Relaxed structures: P4/nmm LaSF(001) on C2/c Li3TaO4(010)

4 cells of LaSF(001) on 1 of Li3TaO4(010), with [010] along [100]; the film is strained by +4.4% and +1.9% in the plane and −3.4% along its normal. The learned potential PET-MAD placed the film on the substrate, for up to three pairs of terminations. DFT then relaxed up to 6 Å on each side of the interface, with the rest of the substrate held and the rest of the film rigid, and the same atoms of each slab alone.

The interface (24 F, 24 La, 60 Li, 80 O, 24 S and 20 Ta atoms), relaxed in r2SCAN+rVV10:
232
Lattice="8.4308 0 0 4.2121 8.2308 0 0 0 53.76" pbc="T T F"
O 8.429 0.873 6.802
O 2.108 3.236 6.811
Li 6.314 0.913 6.879
Li 2.051 1.213 6.913
Li 8.49 2.894 6.915
Li 4.226 3.198 6.876
O 4.039 5.245 6.853
Li 6.571 5.161 6.897
O 8.568 5.262 6.926
O 6.186 7.084 6.927
O 10.707 7.101 6.867
Li 8.191 7.185 6.903
O 4.18 0.962 7.06
O 6.358 3.152 7.06
Ta 10.433 5.087 7.17
Ta 4.319 7.254 7.168
Ta 4.064 1.038 8.916
Ta 6.474 3.077 8.916
O 10.518 5.102 9.021
O 4.232 7.241 9.019
O 2.189 1.086 9.08
O 6.196 1.12 9.086
O 4.341 2.996 9.084
O 8.348 3.028 9.082
Li 8.421 5.227 9.096
Li 6.33 7.115 9.097
Li 4.181 5.047 9.171
O 6.308 5.048 9.198
O 8.44 7.298 9.198
Li 10.569 7.3 9.164
Li 8.619 1.042 9.27
Li 1.916 3.071 9.265
Li 10.711 5.147 11.028
Li 4.036 7.199 11.028
Li 2.057 0.946 11.119
O 4.199 0.928 11.075
O 6.337 3.188 11.076
Li 8.481 3.171 11.12
Li 6.317 1.129 11.17
Li 4.22 2.987 11.17
O 4.299 5.197 11.192
O 8.304 5.24 11.179
O 6.445 7.107 11.179
O 10.45 7.149 11.192
O 8.417 0.978 11.276
O 2.119 3.137 11.276
Ta 6.177 5.141 11.331
Ta 8.572 7.205 11.331
Ta 8.287 1.025 13.157
Ta 2.25 3.09 13.157
O 6.308 5.094 13.211
O 8.441 7.253 13.211
O 1.982 1.124 13.309
O 6.409 1.081 13.296
O 4.128 3.034 13.296
O 8.555 2.991 13.309
Li 4.208 5.244 13.317
Li 10.541 7.102 13.317
Li 8.371 5.061 13.367
O 10.521 5.051 13.429
O 4.228 7.295 13.429
Li 6.378 7.286 13.367
Li 4.389 1.033 13.488
Li 6.147 3.082 13.488
Li 6.496 5.149 15.229
Li 8.253 7.198 15.229
O 8.415 0.935 15.288
O 2.122 3.18 15.288
Li 6.265 0.945 15.35
Li 2.102 1.129 15.399
Li 8.435 2.987 15.399
Li 4.272 3.17 15.35
O 4.088 5.24 15.408
O 8.515 5.197 15.421
O 6.234 7.149 15.421
O 10.661 7.107 15.408
O 4.202 0.978 15.506
O 6.335 3.137 15.506
Ta 10.393 5.141 15.56
Ta 4.356 7.205 15.56
Ta 4.071 1.025 17.386
Ta 6.466 3.09 17.386
O 10.524 5.094 17.441
O 4.225 7.253 17.441
O 2.193 1.081 17.525
O 6.198 1.124 17.538
O 4.339 2.991 17.538
O 8.344 3.034 17.525
Li 8.423 5.244 17.547
Li 6.326 7.102 17.547
Li 4.156 5.061 17.596
Li 10.593 7.286 17.596
Li 8.605 1.033 17.717
Li 1.932 3.082 17.717
O 6.306 5.051 17.659
O 8.443 7.295 17.659
O 4.2 0.935 19.517
O 6.337 3.18 19.517
Li 10.711 5.149 19.459
Li 4.038 7.198 19.459
Li 2.05 0.945 19.58
Li 6.317 1.129 19.629
Li 4.22 2.987 19.629
Li 8.487 3.17 19.58
O 8.304 5.24 19.637
O 6.445 7.107 19.637
O 8.417 0.978 19.735
O 2.119 3.137 19.735
O 4.299 5.197 19.651
O 10.45 7.149 19.651
Ta 6.177 5.141 19.79
Ta 8.572 7.205 19.79
Ta 8.285 1.016 21.617
Ta 2.246 3.095 21.616
O 6.313 5.085 21.659
O 8.445 7.266 21.665
O 1.986 1.124 21.778
O 6.405 1.089 21.765
O 4.119 3.032 21.764
O 8.553 2.986 21.764
Li 8.407 5.064 21.793
Li 4.189 5.232 21.771
Li 10.546 7.095 21.761
Li 6.386 7.297 21.817
Li 6.132 3.085 21.945
O 10.512 5.045 21.887
O 4.226 7.289 21.865
Li 4.364 1.037 21.95
Li 6.567 5.154 23.548
Li 6.245 0.866 23.748
O 8.398 0.904 23.722
Li 2.113 1.113 23.84
Li 8.389 3.02 23.844
O 2.096 3.18 23.767
O 4.052 5.243 23.829
O 8.509 5.219 23.825
Li 8.274 7.215 23.765
Li 4.293 3.216 23.891
O 6.246 7.109 23.887
O 10.648 7.112 23.911
O 4.213 0.992 24.017
O 6.342 3.266 24.028
Ta 10.361 5.141 24.042
Ta 4.358 7.174 24.021
O 8.362 2.936 25.848
Li 1.843 2.998 25.828
Ta 4.066 1.024 25.895
O 4.378 3.003 25.892
Ta 6.503 2.963 25.876
O 10.487 5.055 25.921
O 4.303 7.25 25.884
Li 6.373 7.298 25.882
O 2.195 1.063 26.01
Li 10.57 7.291 25.974
O 8.421 7.368 26.111
O 6.208 1.081 26.15
Li 8.681 1.007 26.306
Li 4.021 4.995 26.406
Li 8.629 5.457 26.513
O 6.342 4.321 27.218
S 4.11 1.666 28.703
S 8.444 1.76 28.855
S 4.027 5.973 28.87
S 8.507 5.958 28.97
La 6.282 3.987 29.443
La 6.259 8.046 29.729
La 10.491 8.038 29.736
La 2.052 3.93 29.765
F 6.239 1.851 31.144
F 6.254 5.967 31.148
F 2.1 1.838 31.189
F 4.148 3.845 31.165
F 8.403 3.869 31.226
F 4.172 8.011 31.249
F 8.367 8.044 31.239
F 10.505 5.965 31.272
La 4.187 1.853 32.742
La 8.361 1.852 32.724
La 4.178 5.942 32.725
La 8.368 5.953 32.715
S 2.058 3.903 33.499
S 6.273 3.903 33.499
S 6.272 8.018 33.499
S 10.487 8.018 33.499
S 4.167 1.845 35.595
S 8.382 1.845 35.595
S 4.165 5.96 35.595
S 8.381 5.96 35.595
La 2.059 3.904 36.362
La 6.274 3.904 36.362
La 6.272 8.019 36.362
La 10.488 8.019 36.362
F 2.058 1.846 37.886
F 6.274 1.846 37.886
F 4.165 3.902 37.902
F 8.381 3.902 37.902
F 6.272 5.961 37.886
F 10.487 5.961 37.886
F 4.164 8.017 37.902
F 8.379 8.017 37.902
La 4.167 1.845 39.425
La 8.383 1.845 39.425
La 4.166 5.961 39.425
La 8.381 5.961 39.425
S 2.058 3.903 40.194
S 6.273 3.903 40.194
S 6.272 8.018 40.194
S 10.487 8.018 40.194
S 4.167 1.845 42.29
S 8.382 1.845 42.29
S 4.165 5.96 42.29
S 8.381 5.96 42.29
La 2.058 3.902 43.057
La 6.274 3.902 43.057
La 6.272 8.017 43.057
La 10.488 8.017 43.057
F 2.06 1.844 44.589
F 6.275 1.844 44.589
F 4.167 3.899 44.614
F 8.383 3.899 44.614
F 6.273 5.959 44.589
F 10.489 5.959 44.589
F 4.165 8.014 44.614
F 8.381 8.014 44.614
La 4.166 1.843 46.151
La 8.381 1.843 46.151
La 4.164 5.959 46.151
La 8.38 5.959 46.151
S 2.053 3.909 46.993
S 6.268 3.909 46.993
S 6.266 8.024 46.993
S 10.482 8.024 46.993

The strained slab of P4/nmm LaSF(001) alone (24 F, 24 La and 24 S atoms), relaxed in r2SCAN+rVV10:
72
Lattice="8.4308 0 0 4.2121 8.2308 0 0 0 32" pbc="T T F"
S 4.151 1.854 6.935
S 8.367 1.854 6.935
S 4.15 5.97 6.935
S 8.365 5.97 6.935
La 2.044 3.911 7.774
La 6.26 3.911 7.774
La 6.258 8.027 7.774
La 10.474 8.027 7.774
F 2.045 1.854 9.289
F 6.26 1.854 9.289
F 4.152 3.911 9.32
F 8.367 3.911 9.32
F 6.258 5.969 9.289
F 10.474 5.969 9.289
F 4.15 8.027 9.32
F 8.366 8.027 9.32
La 4.153 1.854 10.825
La 8.368 1.854 10.825
La 4.151 5.969 10.825
La 8.367 5.969 10.825
S 2.044 3.912 11.602
S 6.259 3.912 11.602
S 6.258 8.027 11.602
S 10.473 8.027 11.602
S 4.153 1.854 13.698
S 8.368 1.854 13.698
S 4.151 5.97 13.698
S 8.367 5.97 13.698
La 2.045 3.913 14.466
La 6.26 3.913 14.466
La 6.258 8.028 14.466
La 10.474 8.028 14.466
F 2.044 1.855 15.99
F 6.26 1.855 15.99
F 4.151 3.911 16.006
F 8.367 3.911 16.006
F 6.258 5.97 15.99
F 10.473 5.97 15.99
F 4.15 8.026 16.006
F 8.365 8.026 16.006
La 4.153 1.854 17.529
La 8.369 1.854 17.529
La 4.152 5.97 17.529
La 8.367 5.97 17.529
S 2.044 3.912 18.297
S 6.259 3.912 18.297
S 6.258 8.027 18.297
S 10.473 8.027 18.297
S 4.153 1.854 20.393
S 8.368 1.854 20.393
S 4.151 5.97 20.393
S 8.367 5.97 20.393
La 2.045 3.911 21.161
La 6.26 3.911 21.161
La 6.258 8.026 21.161
La 10.474 8.026 21.161
F 2.046 1.853 22.693
F 6.261 1.853 22.693
F 4.153 3.908 22.717
F 8.369 3.908 22.717
F 6.259 5.968 22.693
F 10.475 5.968 22.693
F 4.152 8.023 22.717
F 8.367 8.023 22.717
La 4.152 1.852 24.255
La 8.367 1.852 24.255
La 4.15 5.968 24.255
La 8.366 5.968 24.255
S 2.039 3.917 25.096
S 6.254 3.917 25.096
S 6.253 8.033 25.096
S 10.468 8.033 25.096
